Relaxed structures: MnTi on amorphous ZrO2

The learned potential PET-MAD made the oxide and the electrode by melting and quenching. DFT then relaxed the atoms toward forces of 0.1 eV/Å.

A periodic stack of oxide and electrode (Mn41O84Ti41Zr42), relaxed in r2SCAN:
208
Lattice="10.5 0 0 0 10.5 0 0 0 24.8383" pbc="T T T"
Zr 4.838 5.327 0.036
Zr 1.777 2.59 0.268
Zr 1.908 8.126 0.369
Zr 9.593 5.388 0.595
Zr 7.253 2.961 0.698
O 3.117 4.148 0.74
Zr 9.637 10.467 0.786
O 0.777 6.571 1.036
O 3.466 6.647 1.076
O 3.011 1.212 1.227
O 5.504 9.581 1.174
O 0.593 4.037 1.366
O 6.137 6.99 1.433
O 8.099 9.18 1.627
O 8.332 1.381 1.718
O 0.49 1.474 1.676
O 5.71 1.65 1.712
O 5.755 4.264 1.695
O 2.796 9.056 1.947
O 8.46 4.189 2.064
Zr 2.103 5.312 2.176
O 8.922 6.62 2.176
O 0.129 9.518 2.448
Zr 4.467 7.895 2.468
Zr 6.756 0.03 2.638
Zr 1.931 0.309 2.77
Zr 7.109 5.751 2.854
Zr 9.942 2.764 3.06
Zr 5.133 2.956 3.326
O 3.371 4.232 3.425
Zr 9.26 8.205 3.422
O 2.738 6.826 3.616
O 5.413 9.276 3.741
O 3.554 1.546 3.814
O 5.301 6.543 3.765
O 0.725 4.269 3.953
O 6.584 4.158 4.116
O 6.089 1.267 4.248
O 0.936 1.595 4.181
O 8.127 9.852 4.216
O 7.7 7.149 4.297
O 8.752 2.195 4.458
O 2.413 9.844 4.543
O 0.018 7.205 4.766
Zr 2.374 2.948 4.858
Zr 3.952 5.764 5.158
Zr 4.273 0.017 5.295
Zr 6.216 8.007 5.439
Zr 1.814 8.115 5.442
O 4.364 3.761 5.529
O 4.07 8.143 5.583
Zr 7.727 0.886 5.677
Zr 0.106 5.263 5.895
O 8.618 4.831 6.027
O 2.115 5.983 6.112
Zr 6.646 4.211 6.25
O 5.745 6.107 6.229
O 6.177 9.964 6.23
O 2.918 1.455 6.433
O 1.05 3.308 6.399
O 0.481 9.319 6.595
Zr 0.791 0.851 6.677
O 6.487 2.231 6.652
O 9.261 1.269 7.055
Mn 3.785 8.347 7.46
Mn 8.653 5.107 7.911
Ti 2.162 3.175 8.074
Ti 2.551 6.385 8.133
Ti 3.33 0.38 8.196
Ti 5.55 6.517 8.186
Ti 6.14 9.479 8.207
Ti 5.554 2.27 8.39
Ti 1.256 8.929 8.417
Ti 9.28 2.807 8.513
Ti 9.192 10.384 8.671
Mn 0.157 5.342 8.758
Ti 8.424 7.337 9.05
Mn 6.87 4.491 9.092
Mn 4.051 4.445 9.16
Mn 1.027 0.875 9.333
Mn 4.03 8.517 9.47
Mn 7.287 1.084 9.89
Mn 3.138 2.146 9.995
Mn 0.346 7.109 10.019
Mn 5.134 0.342 10.094
Mn 0.749 3.082 10.1
Mn 1.949 4.855 10.171
Mn 6.379 7.984 10.377
Mn 5.358 3.035 10.545
Ti 9.351 4.91 10.626
Mn 2.636 10.205 10.57
Mn 0.036 9.338 10.723
Mn 7.827 9.69 10.689
Mn 7.52 3.061 10.774
Mn 6.816 5.785 10.777
Ti 4.394 5.991 10.84
Mn 2.274 7.804 10.779
Ti 9.465 1.516 11.033
Mn 8.508 7.442 11.662
Ti 4.654 9.07 11.748
Mn 4.171 1.517 11.816
Mn 3.128 3.649 11.841
Ti 1.482 1.365 12.148
Mn 2.224 6.055 12.06
Ti 6.759 1.064 12.515
Mn 1.705 9.5 12.515
Ti 0.613 4.03 12.714
Ti 0.164 7.133 12.662
Mn 8.138 3.453 12.836
Ti 5.609 3.699 12.806
Mn 6.892 9.144 12.804
Mn 8.326 5.627 12.873
Ti 5.999 6.775 12.936
Ti 9.407 9.643 12.934
Ti 3.722 0.221 13.664
Ti 3.069 7.816 13.693
Ti 9.482 1.87 13.823
Mn 3.09 2.675 13.94
Ti 3.725 5.185 14.1
Ti 8.286 7.415 14.51
Mn 6.633 4.863 14.561
Mn 5.583 8.824 14.613
Ti 0.992 0.198 14.677
Mn 1.033 3.022 14.85
Mn 7.332 2.666 14.97
Ti 9.436 4.434 15.04
Ti 1.147 6.056 14.968
Mn 0.882 8.282 14.962
Mn 5.223 1.087 15.339
Ti 7.512 10.487 15.259
Mn 4.941 3.47 15.479
Mn 5.478 6.821 15.473
Mn 3.057 9.667 15.586
Mn 9.592 9.828 16.23
Ti 3.053 1.495 16.379
Ti 2.463 4.192 16.436
Ti 3.281 7.374 16.421
Ti 9.736 1.81 16.491
Ti 7.44 4.966 16.674
Mn 4.948 5.063 16.836
Ti 9.959 7.446 16.752
Ti 6.396 2.137 17.02
Ti 5.163 9.886 16.981
Ti 7.029 7.856 17.072
Ti 1.162 9.943 17.3
O 1.86 1.204 17.905
Zr 10.186 4.648 17.916
Ti 8.179 10.292 18.101
O 1.708 4.071 18.323
O 3.276 7.507 18.348
O 9.93 2.438 18.396
O 10.429 6.666 18.524
O 8.179 4.577 18.66
O 7.338 1.471 18.778
O 4.475 5.119 18.836
O 7.015 7.155 18.971
Zr 2.632 5.774 19.136
O 4.827 10.09 19.104
O 1.233 9.541 19.249
Zr 6.336 5.29 19.447
Zr 1.369 2.328 19.498
Zr 3.141 9.012 19.682
Zr 10.336 8.224 19.895
O 8.6 9.371 19.87
Zr 5.393 1.464 19.972
O 3.382 2.305 19.964
Zr 8.535 2.879 19.974
Zr 6.444 8.785 20.074
O 6.457 3.301 20.297
O 10.412 3.665 20.54
O 1.815 7.245 20.52
O 4.662 7.975 20.824
O 6.618 0.129 21.023
O 2.428 4.74 20.997
O 9.888 6.724 21.305
O 1.352 1.714 21.52
O 6.481 5.634 21.492
O 8.934 1.58 21.58
O 2.926 9.779 21.583
O 10.443 9.568 21.805
O 4.967 2.114 21.865
Zr 3.111 2.976 22.004
O 8.316 4.028 21.95
O 7.519 8.184 22.002
Zr 8.453 10.121 22.008
Zr 1.214 5.947 22.136
Zr 8.251 6.234 22.441
Zr 6.247 3.631 22.464
Zr 10.057 3.056 22.717
Zr 1.457 0.004 22.838
Zr 4.155 8.398 22.765
O 4.394 4.367 23.084
O 1.493 3.775 23.256
O 2.357 7.154 23.316
O 10.102 5.378 23.377
O 5.547 9.711 23.492
O 3.05 1.629 23.626
O 5.307 7.131 23.869
O 0.271 1.411 23.952
O 8.286 10.012 24.046
O 6.173 2.048 24.067
O 3.071 9.576 24.134
O 6.748 4.661 24.221
O 8.283 6.92 24.373
O 9.013 3.334 24.513
O 0.518 9.379 24.511
Zr 4.664 0.67 24.733
Zr 6.876 8.422 24.701

A periodic stack of oxide and electrode (Mn41O84Ti41Zr42), relaxed in r2SCAN:
208
Lattice="10.5 0 0 0 10.5 0 0 0 24.7803" pbc="T T T"
Zr 8.002 1.34 0.081
Zr 6.726 8.011 0.234
Zr 3.756 3.004 0.633
O 7.594 3.338 0.773
O 7.271 10.002 0.809
O 4.882 8.575 0.882
O 1.932 2.278 1.039
O 10.342 4.481 1.045
O 9.892 1.895 1.069
Zr 9.834 6.402 1.083
O 5.927 6.24 1.271
O 2.253 10.132 1.318
O 4.664 1.172 1.411
O 2.365 7.191 1.383
O 8.144 7.882 1.936
O 10.409 9.962 1.948
O 4.076 4.394 2.06
Zr 4.041 6.659 2.139
O 7.741 1.356 2.446
Zr 8.794 3.308 2.515
Zr 1.181 1.343 2.614
O 8.575 5.405 2.574
Zr 8.409 9.771 2.582
O 0.083 7.239 2.765
Zr 1.616 8.596 2.757
Zr 5.617 0.933 3.21
O 3.742 8.325 3.36
O 10.471 2.652 3.542
O 2.724 2.295 3.745
O 5.686 2.742 3.858
O 3.003 5.829 3.894
O 6.823 9.915 3.947
Zr 8.96 6.741 4.038
O 1.563 10.387 4
Zr 3.824 4.004 4.165
O 9.259 8.928 4.391
O 8.282 3.517 4.581
O 4.338 0.302 4.757
O 1.562 8.107 4.849
O 10.269 5.52 4.962
O 5.433 5.047 5.05
O 7.266 7.175 5.064
Zr 3.726 8.9 5.29
Zr 10.345 3.396 5.506
Zr 1.681 6.162 5.541
Zr 6.534 3.384 5.748
O 1.923 4.046 5.712
Zr 2.838 1.47 5.81
Zr 7.52 9.114 5.795
Zr 0.385 9.762 5.777
O 0.735 1.43 6.043
O 4.315 2.938 6.004
O 3.62 7.025 6.321
O 5.53 8.743 6.412
Zr 5.76 6.531 6.456
O 2.453 9.938 6.506
O 9.016 10.245 6.609
O 6.659 1.528 6.707
O 9.166 2.62 6.963
O 7.205 5.04 7.13
Mn 4.08 3.306 7.848
Ti 1.888 4.236 7.881
Ti 8.253 1.069 7.963
Ti 0.476 1.911 8.137
Ti 8.774 4.152 8.094
Ti 3.114 6.763 8.271
Mn 7.848 6.875 8.298
Ti 9.442 8.902 8.256
Ti 5.631 1.706 8.37
Ti 10.497 6.374 8.41
Ti 6.018 8.967 8.535
Ti 2.247 9.874 8.489
Mn 2.946 1.707 8.721
Ti 6.023 4.569 8.818
Mn 1.198 8.194 9.735
Mn 10.486 4.379 9.918
Mn 3.861 5.173 9.939
Mn 7.354 10.462 9.895
Mn 9.162 2.469 10.022
Mn 7.98 8.163 10.042
Mn 7.125 2.888 10.15
Ti 8.282 5.482 10.321
Mn 1.849 5.967 10.254
Ti 5.654 6.956 10.325
Mn 3.537 7.967 10.308
Ti 10.068 10.426 10.26
Mn 1.861 1.104 10.517
Mn 1.953 3.404 10.451
Ti 4.323 10.427 10.511
Ti 4.22 2.747 10.654
Ti 10.156 7.535 11.235
Mn 1.885 9.554 11.393
Mn 0.167 2.372 11.541
Mn 5.959 1.668 11.671
Ti 5.913 4.595 11.877
Ti 6.552 9.246 11.947
Ti 8.212 1.208 11.962
Mn 0.7 4.961 11.954
Mn 3.845 6.325 12.218
Mn 7.69 6.808 12.203
Mn 1.92 7.302 12.335
Ti 8.795 3.958 12.372
Mn 3.044 4.32 12.416
Mn 3.952 8.939 12.469
Mn 8.995 9.388 12.549
Mn 0.343 0.129 12.698
Ti 2.461 1.601 12.796
Mn 4.995 0.292 13.231
Mn 5.671 7.09 13.169
Mn 4.422 2.76 13.4
Mn 0.745 3.674 13.644
Mn 9.591 1.752 13.778
Ti 9.986 6.127 13.778
Mn 0.776 8.468 13.848
Mn 7.337 5.384 13.981
Ti 6.707 2.79 14.125
Mn 2.484 9.86 14.054
Mn 2.014 5.768 14.208
Ti 7.493 0.081 14.335
Ti 8.02 7.947 14.268
Ti 4.758 5.071 14.479
Mn 5.557 9.14 14.505
Ti 3.487 7.673 14.739
Mn 9.082 3.745 14.821
Mn 2.697 3.409 14.873
Ti 3.792 1.002 15.305
Ti 0.831 1.604 15.299
Ti 9.886 9.693 15.438
Mn 5.89 6.801 15.64
Ti 0.452 4.411 16.119
Ti 0.763 7.213 16.087
Mn 6.797 4.273 16.184
Ti 8.487 5.927 16.28
Ti 8.529 2.207 16.355
Mn 4.577 9.399 16.444
Ti 4.846 3.1 16.584
Ti 2.015 9.92 16.599
Ti 6.186 0.683 16.699
Ti 3.101 5.374 16.704
Mn 2.271 2.732 16.804
Ti 6.961 8.482 16.834
O 10.181 5.928 17.304
O 2.065 6.894 17.599
Ti 5.998 5.701 17.81
O 1.53 4.087 18.044
O 8.872 2.315 18.299
Zr 3.761 7.964 18.442
O 4.862 2.732 18.524
O 7.949 8.781 18.517
O 2.423 9.816 18.532
O 4.156 5.617 18.596
O 6.427 0.903 18.712
Zr 8.371 0.22 18.778
Zr 4.195 0.567 19.017
Zr 6.948 3.155 19.027
Zr 0.915 5.968 19.119
Zr 0.305 2.648 19.209
Zr 8.144 7.051 19.532
O 7.071 5.282 19.621
O 10.166 7.516 19.58
O 10.232 0.53 19.708
O 2.573 2.019 19.654
Zr 3.627 3.858 19.791
O 9.975 4.491 19.83
Zr 0.84 9.247 19.823
O 2.206 7.66 20.074
O 4.616 9.167 20.052
O 1.981 4.912 20.488
O 5.486 3.836 20.745
O 8.293 2.537 20.813
O 6.607 7.687 20.78
O 7.873 10.419 20.876
O 4.878 1.03 21.108
O 2.254 10.088 21.165
O 0.52 2.287 21.261
Zr 6.102 9.639 21.51
Zr 6.04 5.88 21.621
O 8.707 6.271 21.624
O 10.224 9.291 21.749
Zr 9.11 4.164 21.773
O 4.035 6.275 21.758
Zr 9.424 0.938 21.89
Zr 2.43 1.452 21.916
O 3.363 3.316 21.852
Zr 3.045 8.27 21.976
Zr 5.465 2.546 22.433
Zr 2.279 5.173 22.516
O 7.14 4.315 22.636
O 1.659 7.033 22.678
Zr 9.247 7.857 22.802
O 0.285 4.593 22.888
O 4.741 9.204 22.956
O 7.497 8.678 23.136
O 6.752 1.233 23.241
O 9.213 2.58 23.313
O 1.081 1.211 23.466
O 5.996 6.55 23.506
O 3.85 1.446 23.624
O 2.342 9.331 23.718
O 9.293 0.059 23.835
O 5.132 3.759 24.123
O 2.408 4.113 24.256
Zr 0.479 3.122 24.456
O 8.333 6.364 24.494
O 10.343 8.043 24.558
Zr 0.624 9.973 24.619
Zr 6.718 4.959 24.672
Zr 3.92 10.112 24.769

A periodic stack of oxide and electrode (Mn41O84Ti41Zr42), relaxed in r2SCAN:
208
Lattice="10.5 0 0 0 10.5 0 0 0 24.924" pbc="T T T"
O 9.154 4.296 0.092
Zr 1.93 5.539 0.095
O 0.706 0.666 0.18
Zr 7.072 5.902 0.156
Zr 4.209 8.298 0.245
Zr 2.052 2.189 0.267
Zr 8.18 2.39 0.314
O 4.04 2.745 0.369
O 6.37 1.559 0.727
O 5.337 6.539 0.82
O 8.573 0.373 1.099
O 6.761 4.003 1.059
O 2.892 6.967 1.326
O 7.326 8.552 1.287
O 1.685 3.967 1.392
O 0.517 6.159 1.543
O 8.498 6.283 1.632
O 9.957 8.838 1.789
Zr 6.391 10.274 1.87
O 4.554 0.8 1.986
Zr 5.306 2.918 2.035
Zr 0.022 0.36 2.089
O 9.33 2.583 2.113
Zr 9.697 4.686 2.18
O 4.656 8.774 2.353
O 1.875 1.678 2.454
O 4.156 4.606 2.692
Zr 1.203 7.636 2.701
O 1.699 9.622 2.744
Zr 4.547 6.68 2.924
Zr 8.253 7.843 3.029
Zr 2.403 3.584 3.342
O 6.57 6.568 3.266
Zr 3.326 0.226 3.409
O 6.643 2.066 3.37
O 7.375 9.668 3.605
O 0.491 4.124 3.829
O 8.328 4.426 3.794
O 3.952 2.297 3.935
O 2.657 6.85 3.92
O 9.86 0.82 3.983
O 10.113 7.392 3.995
Zr 8.507 2.407 4.207
O 4.856 10.463 4.844
Zr 6.979 5.609 5.056
O 4.959 6.42 5.213
O 7.774 7.656 5.248
O 2.178 0.229 5.288
O 2.569 4.11 5.373
Zr 5.458 1.998 5.462
O 7.464 1.22 5.641
O 6.364 3.796 5.688
Zr 7.101 9.66 5.688
Zr 0.27 0.554 5.871
Ti 0.68 4.122 5.943
O 9.963 2.544 5.996
Zr 3.001 6.25 6.01
O 0.869 6.021 6.104
Zr 9.712 7.325 6.224
O 9.367 9.523 6.168
O 8.725 5.481 6.252
O 2.574 8.219 6.579
Zr 3.644 9.939 6.631
O 5.515 8.811 6.717
Mn 3.491 3.775 7.105
O 5.473 0.79 7.277
Mn 5.571 4.11 7.486
Ti 5.582 6.986 7.451
Mn 0.96 5.431 8.036
Ti 9.953 2.403 8.139
Ti 8.566 5.127 8.127
Ti 9.057 9.935 8.199
Ti 4.311 1.896 8.444
Ti 7.142 1.675 8.511
Ti 2.166 8.036 8.512
Ti 5.792 9.681 8.648
Mn 10.292 6.973 8.83
Ti 1.27 0.409 8.925
Ti 1.918 3.258 8.864
Ti 3.655 5.394 8.922
Mn 6.346 5.341 9.164
Mn 4.585 7.535 9.499
Ti 7.501 7.608 9.527
Mn 3.376 10.035 9.637
Mn 9.559 0.978 10.136
Mn 0.088 4.572 10.16
Mn 7.597 9.92 10.285
Ti 8.584 3.506 10.438
Ti 10.085 8.657 10.35
Ti 5.781 3.464 10.464
Mn 5.397 0.906 10.625
Mn 3.086 1.424 10.71
Mn 0.837 2.249 10.729
Mn 8.951 6.198 10.661
Ti 1.331 6.25 10.879
Mn 5.058 6.225 11.136
Mn 7.377 1.464 11.241
Ti 3.271 3.775 11.39
Ti 3.114 8.196 11.446
Ti 5.716 9.155 11.607
Ti 1.078 10.264 11.744
Mn 7.14 5.5 11.763
Mn 8.955 10.108 12.062
Mn 1.218 4.141 12.415
Mn 3.519 10.386 12.392
Mn 3.271 5.929 12.523
Ti 8.086 7.868 12.518
Ti 9.791 2.08 12.646
Mn 0.012 7.842 12.604
Ti 5.038 1.912 12.816
Mn 7.471 3.382 12.827
Ti 9.643 5.309 12.852
Mn 5.416 4.622 13.032
Ti 1.983 1.744 13.26
Mn 1.919 8.267 13.537
Mn 5.785 6.995 13.555
Ti 7.547 0.643 13.819
Mn 10.221 10.143 13.942
Mn 1.343 6.058 14.077
Ti 3.338 3.912 14.169
Ti 4.435 9.211 14.314
Mn 8.989 3.627 14.516
Mn 0.795 3.664 14.541
Mn 3.694 6.647 14.456
Mn 6.131 3.227 14.609
Mn 7.022 8.497 14.687
Mn 1.939 10.322 14.68
Mn 4.059 1.156 14.849
Ti 7.419 5.669 14.8
Ti 9.758 7.883 14.932
Mn 10.2 1.413 15.171
Mn 4.906 5.247 15.566
Mn 6.009 0.565 15.71
Mn 0.041 5.555 15.688
Mn 2.115 2.108 15.841
Ti 2.103 8.211 15.97
Ti 7.975 2.406 16.094
Ti 5.468 7.466 16.411
Ti 4.429 2.943 16.547
Ti 2.572 5.265 16.518
Ti 8.107 10.027 16.457
Ti 0.355 3.215 16.925
Ti 3.809 10.473 16.909
Ti 0.763 0.121 16.952
Mn 0.24 7.593 17.374
Ti 8.858 6.893 17.5
O 7.782 2.84 17.99
Zr 6.285 1.384 18.28
O 5.622 6.976 18.293
O 4.952 3.076 18.416
O 7.611 10.233 18.391
O 2.874 5.336 18.458
Zr 4.892 5.096 18.735
O 0.214 3.408 18.91
O 0.497 -0.001 18.966
Zr 0.881 5.627 19.003
O 4.727 0.105 19.054
O 9.208 5.595 19.124
O 7.906 7.875 19.078
O 0.848 7.755 19.302
Zr 5.926 8.75 19.281
Zr 2.28 9.154 19.353
Zr 8.689 3.546 19.567
Zr 9.174 9.583 19.637
O 9.155 1.492 20.035
O 6.879 4.834 20.049
O 3.951 8.167 20.024
Zr 0.881 1.649 20.297
O 2.755 2.692 20.397
O 6.244 2.063 20.507
Zr 7.983 6.56 20.664
O 2.423 0.198 20.829
Zr 4.281 1.341 20.769
O 4.404 5.112 20.962
O 7.418 9.972 20.97
O 1.775 5.823 21.09
O 6.223 7.584 21.117
O 9.362 8.128 21.118
O 0.608 3.301 21.573
O 8.35 3.351 21.62
Zr 3.808 6.982 21.738
O 10.49 0.446 21.841
O 9.43 5.669 21.775
Zr 6.197 3.816 21.86
Zr 2.58 4.068 21.947
Zr 8.382 1.23 21.992
O 2.087 8.315 21.989
O 5.053 0.134 22.242
Zr 0.349 7.212 22.172
O 4.393 2.856 22.391
Zr 6.473 9.062 22.688
Zr 9.914 4.11 23.055
Zr 1.579 10.048 23.112
O 6.811 5.146 23.182
O 4.796 7.888 23.213
O 6.761 2.234 23.263
O 3.168 5.705 23.346
O 7.975 10.276 23.477
O 2.864 1.101 23.631
O 9.37 2.165 23.625
O 10.498 8.707 23.612
O 1.555 3.659 23.828
O 0.413 5.948 23.753
O 7.673 7.684 23.816
Zr 5.018 1.355 23.991
O 2.56 9.081 24.578
O 5.512 9.886 24.724
Zr 8.876 9.051 24.828

A periodic stack of oxide and electrode (Mn41O84Ti41Zr42), relaxed in r2SCAN:
208
Lattice="10.5 0 0 0 10.5 0 0 0 24.969" pbc="T T T"
O 4.433 2.345 0.093
O 2.509 0.251 0.347
Zr 9.858 3.977 0.331
O 4.754 8.844 0.346
Zr 3.418 7.172 0.447
Zr 8.68 8.943 0.357
O 8.478 2.268 0.603
O 1.083 2.675 0.614
Zr 6.743 5.599 0.553
O 1.694 8.041 1.009
O 10.371 10.259 0.974
Zr 6.359 2.284 1.075
O 0.672 5.181 1.217
O 7.155 7.691 1.291
O 4.998 6.232 1.435
O 8.491 5.159 1.613
O 5.291 0.665 1.703
O 9.655 7.736 1.78
O 7.827 10.085 1.78
O 3.163 3.778 1.966
O 6.169 4.101 2.112
Zr 5.765 9.279 2.086
Zr 1.812 9.848 2.054
Zr 9.381 1.053 2.418
Zr 0.815 6.597 2.517
O 9.906 3.136 2.667
O 2.93 6.668 2.684
O 0.98 1.019 2.815
Zr 1.528 3.062 2.944
O 3.703 9.339 2.881
Zr 4.375 5.029 3.014
O 7.503 2.061 3.118
Zr 8.141 7.34 3.146
Zr 8.071 4 3.272
O 1.173 8.616 3.69
O 6.132 8.222 3.769
O 1.462 4.885 3.957
O 7.225 5.727 4.001
O 9.825 6.294 4.078
O 9.345 0.529 4.328
O 4.858 3.574 4.442
Zr 3.36 7.992 4.427
O 2.5 2.238 4.533
O 8.554 8.539 4.729
O 6.154 0.35 4.786
O 4.235 6.11 4.775
Zr 4.445 1.588 5.155
Zr 7.921 1.519 5.344
O 8.585 3.576 5.311
Zr 0.008 8.634 5.439
Zr 6.539 9.041 5.671
O 3.134 10.468 5.665
O 1.93 7.536 5.82
Zr 1.026 5.502 5.87
Zr 8.418 5.765 5.85
Zr 4.675 4.585 6.228
O 4.548 8.413 6.151
Zr 1.649 1.416 6.421
O 1.058 3.488 6.469
O 6.121 2.454 6.604
O 10.053 6.964 6.593
O 6.535 5.16 6.681
O 0.485 10.041 6.775
O 7.939 10.388 6.792
O 7.462 7.511 6.854
O 2.813 5.397 7.006
Ti 9.728 3.439 7.168
Ti 3.902 10.104 7.448
Ti 3.455 7.27 7.502
Mn 4.42 2.175 7.715
Ti 9.653 0.608 8.069
Ti 6.665 1.039 8.055
Ti 2.515 3.773 8.096
Ti 7.005 3.797 8.083
Ti 6.273 6.589 8.127
Ti 7.841 8.937 8.278
Ti 9.37 6.265 8.466
Ti 1.135 9.282 8.731
Mn 5.5 8.738 9.293
Ti 2.379 1.321 9.444
Mn 8.582 2.102 9.388
Mn 3.275 8.348 9.529
Mn 4.662 3.359 9.576
Ti 1.376 6.109 9.736
Ti 0.462 3.161 9.836
Mn 9.347 8.53 9.765
Ti 5.001 0.459 10.007
Mn 8.879 4.201 10.044
Mn 6.931 5.149 10.195
Mn 7.229 7.554 10.248
Ti 4.494 6.086 10.261
Mn 0.183 0.512 10.485
Ti 6.758 2.623 10.717
Mn 2.706 4.071 10.668
Ti 7.829 10.44 10.837
Ti 9.256 6.307 11.191
Ti 2.848 9.979 11.47
Ti 0.19 8.602 11.561
Mn 4.106 2.081 11.668
Mn 9.38 2.289 11.7
Mn 5.264 4.146 11.939
Ti 2.491 7.022 11.937
Ti 5.368 8.563 11.875
Mn 6.655 6.292 12.149
Ti 1.546 1.94 12.249
Ti 0.587 4.665 12.322
Mn 8.125 8.389 12.297
Mn 5.41 0.483 12.531
Mn 3.143 4.335 12.792
Ti 8.136 4.415 12.84
Mn 9.559 0.498 12.851
Mn 4.536 6.448 13.144
Mn 1.125 9.845 13.176
Ti 6.863 2.114 13.393
Mn 7.274 9.987 13.473
Mn 9.074 6.705 13.617
Mn 3.542 0.331 13.877
Mn 4.002 2.472 13.915
Mn 9.897 2.665 13.891
Mn 0.575 7.409 13.928
Mn 2.234 5.964 14.105
Mn 2.893 8.424 14.094
Ti 5.636 4.731 14.285
Ti 6.863 7.487 14.333
Mn 4.993 9.026 14.314
Mn 9.439 9.264 14.324
Mn 1.415 3.33 14.5
Ti 1.437 0.867 14.916
Mn 8.547 1.051 14.988
Ti 10.216 5.132 15.016
Mn 5.678 0.757 15.167
Mn 8.197 3.392 15.375
Ti 3.124 4.463 15.563
Mn 4.393 6.787 15.562
Mn 1.269 9.105 15.685
Mn 6.1 2.968 15.836
Mn 7.236 9.707 15.901
Ti 9.146 7.71 16.049
Ti 3.89 9.502 16.34
Ti 3.827 2.018 16.381
Ti 1.761 7.079 16.372
Ti 0.046 2.876 16.569
Ti 7.261 5.308 16.6
Ti 9.893 10.328 16.727
Mn 4.696 5.21 16.982
Ti 6.12 7.772 16.959
Ti 7.511 1.657 17.209
O 0.247 1.317 17.721
Mn 8.03 9.578 17.774
O 0.642 3.951 18.179
O 3.106 2.087 18.275
O 1.654 6.82 18.283
O 3.859 9.678 18.313
Zr 1.994 0.332 18.513
O 7.641 5.328 18.475
Zr 2.63 4.003 18.629
O 4.083 5.531 18.819
O 5.57 7.646 18.845
Zr 0.044 8.063 18.94
O 7.356 0.347 19.049
O 8.369 2.59 18.968
Zr 9.417 4.573 19.042
Zr 3.375 7.584 19.094
Zr 9.512 0.751 19.541
Zr 5.669 9.719 19.53
Zr 6.064 5.758 19.703
O 1.773 9.172 19.769
O 9.851 6.359 19.951
O 0.891 1.435 20.269
Zr 6.738 2.13 20.349
O 5.716 3.882 20.334
O 9.595 9.297 20.319
O 5.206 0.95 20.422
O 2.374 4.104 20.695
O 4.234 8.706 20.737
O 9.778 3.874 20.941
O 2.252 7.029 20.953
O 6.776 8.784 21.148
O 7.504 5.646 21.397
O 8.311 0.851 21.473
O 4.94 6.257 21.495
Zr 0.991 2.97 21.645
Zr 2.535 8.924 21.836
Zr 9.478 5.735 22.106
Zr 8.579 9.225 22.072
O 7.069 2.898 22.204
Zr 2.822 5.646 22.324
Zr 5.971 4.601 22.564
Zr 5.513 8.062 22.635
O 0.93 4.912 22.743
O 9.66 7.641 22.662
O 1.216 10.066 22.782
O 4.054 4.086 22.897
O 4.291 9.859 22.877
O 2.122 2.166 23.223
O 3.321 7.556 23.265
Zr 8.12 1.713 23.404
O 10.06 2.453 23.429
O 7.28 8.674 23.699
O 5.928 6.349 23.817
O 9.187 10.397 23.774
O 8.837 5.086 23.953
Zr 0.742 0.818 24.208
O 6.471 0.964 24.329
O 6.502 3.853 24.53
Zr 4.453 0.325 24.574
O 2.844 5.471 24.58
Zr 2.871 3.449 24.71
